Relaxed structures: Na2PtTe2

Films of Na2PtTe2 were cut with (010), (100) or (110) faces. Each has the bulk's composition, and bare surfaces. Indices refer to the conventional cell of the ordered crystal (Cmc21). The in-plane lattice was held at the bulk's, and all atoms relaxed.

Na2PtTe2 (Cmc21), relaxed in HSE06:
{"group": "Cmc2_1", "cell": {"a": 3.936, "b": 11.545, "c": 12.171}, "sites": [["Na", "4a", 0, 0.0575, 0.9976], ["Na", "4a", 0, 0.3241, 0.7557], ["Pt", "4a", 0, 0.3629, 0.1137], ["Te", "4a", 0, 0.0535, 0.7343], ["Te", "4a", 0, 0.2213, 0.4934]]}

The (010) surface of Na2PtTe2 (Cmc21), 11.4 Å film, relaxed in r2SCAN:
20
Lattice="12.1343 0 0 0 3.9395 0 0 0 23.8004" pbc="T T F"
Te 12.086 1.97 6.259
Na 2.04 0 7.326
Pt 10.837 0 7.48
Te 9.348 1.97 8.447
Na 6.358 1.97 8.603
Te 3.421 1.97 9.545
Na 0.03 1.97 9.553
Pt 4.854 0 10.602
Na 9.2 0 11.015
Te 6.266 1.97 11.685
Te 0.199 0 12.115
Na 3.133 1.97 12.786
Pt 10.921 1.97 13.198
Na 6.097 0 14.247
Te 9.488 0 14.255
Na 0.291 0 15.198
Te 3.281 0 15.353
Pt 4.77 1.97 16.32
Na 8.107 1.97 16.474
Te 6.019 0 17.541

The (010) surface of Na2PtTe2 (Cmc21), 11.4 Å film, relaxed in PBEsol:
20
Lattice="11.982 0 0 0 3.9257 0 0 0 23.8004" pbc="T T F"
Te 11.967 1.963 6.295
Na 2.037 0 7.443
Pt 10.696 0 7.469
Te 9.201 1.963 8.376
Na 6.228 1.963 8.614
Na 11.976 1.963 9.583
Te 3.35 1.963 9.691
Pt 4.81 0 10.678
Na 9.096 0 10.926
Te 6.252 1.963 11.694
Te 0.261 0 12.106
Na 3.105 1.963 12.874
Pt 10.801 1.963 13.122
Te 9.341 0 14.109
Na 5.985 0 14.218
Na 0.237 0 15.187
Te 3.21 0 15.424
Pt 4.705 1.963 16.331
Na 8.028 1.963 16.357
Te 5.976 0 17.506

The (010) surface of Na2PtTe2 (Cmc21), 11.4 Å film, relaxed in HSE06:
20
Lattice="12.1706 0 0 0 3.9337 0 0 0 23.8004" pbc="T T F"
Te 12.111 1.967 6.269
Na 2.044 0 7.303
Pt 10.846 0 7.464
Te 9.379 1.967 8.429
Na 6.398 1.967 8.579
Te 3.459 1.967 9.535
Na 0.031 1.967 9.557
Pt 4.869 0 10.591
Na 9.226 0 11.004
Te 6.269 1.967 11.669
Te 0.184 0 12.132
Na 3.141 1.967 12.796
Pt 10.954 1.967 13.21
Na 6.116 0 14.243
Te 9.544 0 14.265
Na 0.313 0 15.221
Te 3.294 0 15.371
Pt 4.761 1.967 16.337
Na 8.129 1.967 16.497
Te 6.026 0 17.531

The (100) surface of Na2PtTe2 (Cmc21), 7.8 Å film, relaxed in r2SCAN:
40
Lattice="12.1343 0 0 0 11.4972 0 0 0 18.8869" pbc="T T F"
Te 10.086 3.865 5.816
Te 4.019 7.632 5.816
Na 8.634 1.067 6.513
Te 1.246 1.934 6.53
Na 5.986 5.364 6.537
Na 12.053 6.133 6.537
Te 7.313 9.563 6.53
Na 2.567 10.43 6.513
Pt 3.609 1.773 7.581
Pt 9.676 9.724 7.581
Pt 11.535 3.342 7.972
Pt 5.468 8.156 7.972
Te 6.034 2.57 8.258
Te 12.102 8.927 8.258
Na 11.694 0.458 8.646
Na 2.312 4.013 8.647
Na 8.379 7.484 8.647
Na 5.627 11.04 8.646
Te 9.372 4.526 8.785
Te 3.305 6.972 8.785
Te 3.305 1.223 10.102
Te 9.372 10.274 10.102
Na 8.379 1.736 10.24
Na 5.627 5.291 10.241
Na 11.694 6.206 10.241
Na 2.312 9.761 10.24
Te 12.102 3.178 10.629
Te 6.034 8.319 10.629
Pt 5.468 2.407 10.915
Pt 11.535 9.09 10.915
Pt 9.676 3.976 11.306
Pt 3.609 7.522 11.306
Na 12.053 0.385 12.35
Te 7.313 3.814 12.357
Na 2.567 4.681 12.374
Na 8.634 6.816 12.374
Te 1.246 7.683 12.357
Na 5.986 11.112 12.35
Te 4.019 1.883 13.071
Te 10.086 9.614 13.071

The (100) surface of Na2PtTe2 (Cmc21), 7.8 Å film, relaxed in PBEsol:
40
Lattice="11.982 0 0 0 11.3933 0 0 0 18.8869" pbc="T T F"
Te 9.907 3.862 5.867
Te 3.916 7.531 5.867
Te 1.214 1.951 6.502
Na 5.947 5.308 6.547
Na 11.938 6.085 6.547
Te 7.205 9.442 6.502
Na 8.572 1.045 6.578
Na 2.581 10.348 6.578
Pt 3.564 1.787 7.548
Pt 9.555 9.606 7.548
Pt 11.39 3.318 7.975
Pt 5.399 8.076 7.975
Te 5.968 2.556 8.286
Te 11.959 8.837 8.286
Na 11.553 0.445 8.65
Na 2.303 4.055 8.583
Na 8.294 7.338 8.583
Na 5.562 10.948 8.65
Te 9.205 4.408 8.823
Te 3.214 6.985 8.823
Te 3.214 1.288 10.064
Te 9.205 10.105 10.064
Na 5.562 5.251 10.237
Na 11.553 6.142 10.237
Na 8.294 1.642 10.303
Na 2.303 9.751 10.303
Te 11.959 3.14 10.601
Te 5.968 8.253 10.601
Pt 5.399 2.379 10.912
Pt 11.39 9.014 10.912
Pt 9.555 3.91 11.339
Pt 3.564 7.484 11.339
Na 11.938 0.388 12.34
Na 2.581 4.652 12.309
Na 8.572 6.741 12.309
Na 5.947 11.005 12.34
Te 7.205 3.745 12.385
Te 1.214 7.648 12.385
Te 3.916 1.834 13.02
Te 9.907 9.559 13.02
